Relaxed structures: Fm-3m Ag(111) on R-3m TlErS2(0001)

7 cells of Ag(111) on 4 of TlErS2(0001), with [12-3] along [1-210]; the film is strained by +3.3% and +3.3% in the plane and −2.4% along its normal. The learned potential PET-MAD placed the film on the substrate, for up to three pairs of terminations. DFT then relaxed up to 6 Å on each side of the interface, with the rest of the substrate held and the rest of the film rigid, and the same atoms of each slab alone.

The interface (Ag35Er12S24Tl12), relaxed in r2SCAN+rVV10:
83
Lattice="-7.8907 0 0 3.9454 -6.8336 0 0 0 48" pbc="T T F"
Tl -2.065 -3.468 7.353
Tl -4.038 -0.051 7.353
S -0.037 -4.573 9.215
S -2.01 -1.156 9.215
S -3.921 -4.535 9.28
S -5.894 -1.118 9.28
Er 1.985 -5.684 10.721
Er 0.013 -2.267 10.721
Er -1.99 -5.7 10.797
Er -3.962 -2.283 10.797
S 0.03 -6.81 12.288
S -1.943 -3.393 12.288
S 1.94 -3.43 12.267
S -0.033 -0.014 12.267
Tl -3.945 -4.556 14.519
Tl 0 -4.556 14.519
Tl -5.918 -1.139 14.519
Tl -1.973 -1.139 14.519
S -1.973 -5.695 16.775
S 1.973 -5.695 16.775
S -3.945 -2.278 16.775
S 0 -2.278 16.775
Er -1.973 -3.417 18.253
Er 1.973 -3.417 18.253
Er -3.945 0 18.253
Er 0 0 18.253
S -3.945 -4.556 19.732
S 0 -4.556 19.732
S -5.918 -1.139 19.732
S -1.973 -1.139 19.732
Tl -1.973 -5.695 21.988
Tl 1.973 -5.695 21.988
Tl -3.945 -2.278 21.988
Tl 0 -2.278 21.988
S -3.969 -0.011 24.244
S -3.916 -6.814 24.278
S -5.889 -3.399 24.274
S -2.002 -3.43 24.251
Er 0.013 -4.547 25.701
Er -1.962 -1.127 25.706
Er -3.96 -4.563 25.774
Er -5.92 -1.144 25.76
S -1.94 -5.674 27.243
S 1.94 -5.704 27.196
S -3.91 -2.259 27.242
S -0.014 -2.282 27.185
Tl -1.785 -3.359 29.05
Tl 0.08 -6.796 29.053
Ag 1.596 -6.751 31.515
Ag -3.556 -5.771 31.453
Ag -0.713 -4.805 31.484
Ag 2.071 -3.811 31.455
Ag -3.072 -2.811 31.532
Ag -0.171 -1.864 31.459
Ag -5.31 -0.893 31.486
Ag 0.386 -3.505 33.748
Ag -0.175 -6.424 33.76
Ag 2.648 -5.432 33.762
Ag -2.415 -4.49 33.754
Ag -4.692 -2.514 33.77
Ag -1.867 -1.551 33.764
Ag -6.952 -0.552 33.759
Ag -1.869 -6.109 36.042
Ag 0.949 -5.133 36.042
Ag -4.123 -4.157 36.042
Ag -1.305 -3.181 36.042
Ag -6.378 -2.204 36.042
Ag -3.56 -1.228 36.042
Ag -0.742 -0.252 36.042
Ag 1.513 -6.763 38.332
Ag -3.56 -5.787 38.332
Ag -0.741 -4.811 38.332
Ag 2.077 -3.835 38.332
Ag -2.996 -2.859 38.332
Ag -0.178 -1.882 38.332
Ag -5.25 -0.906 38.332
Ag -0.179 -6.435 40.622
Ag 2.639 -5.459 40.622
Ag -2.434 -4.483 40.622
Ag 0.384 -3.507 40.622
Ag -4.688 -2.53 40.622
Ag -1.87 -1.554 40.622
Ag -6.943 -0.578 40.622

The strained slab of Fm-3m Ag(111) alone (Ag35), relaxed in r2SCAN+rVV10:
35
Lattice="-7.8907 0 0 3.9454 -6.8336 0 0 0 22.4" pbc="T T F"
Ag 1.516 -6.734 6.625
Ag -3.559 -5.757 6.623
Ag -0.744 -4.781 6.625
Ag 2.075 -3.805 6.627
Ag -2.997 -2.828 6.625
Ag -0.176 -1.855 6.626
Ag -5.249 -0.875 6.623
Ag -0.175 -6.414 8.911
Ag 2.642 -5.433 8.913
Ag -2.433 -4.455 8.912
Ag 0.386 -3.484 8.914
Ag -4.683 -2.504 8.912
Ag -1.863 -1.529 8.912
Ag -6.939 -0.55 8.909
Ag -1.867 -6.085 11.197
Ag 0.952 -5.109 11.197
Ag -4.121 -4.133 11.197
Ag -1.303 -3.157 11.197
Ag -6.375 -2.181 11.197
Ag -3.557 -1.204 11.197
Ag -0.739 -0.228 11.197
Ag 1.516 -6.74 13.487
Ag -3.557 -5.763 13.487
Ag -0.739 -4.787 13.487
Ag 2.079 -3.811 13.487
Ag -2.993 -2.835 13.487
Ag -0.175 -1.858 13.487
Ag -5.248 -0.882 13.487
Ag -0.177 -6.411 15.777
Ag 2.641 -5.435 15.777
Ag -2.431 -4.459 15.777
Ag 0.387 -3.483 15.777
Ag -4.686 -2.507 15.777
Ag -1.868 -1.53 15.777
Ag -6.94 -0.554 15.777
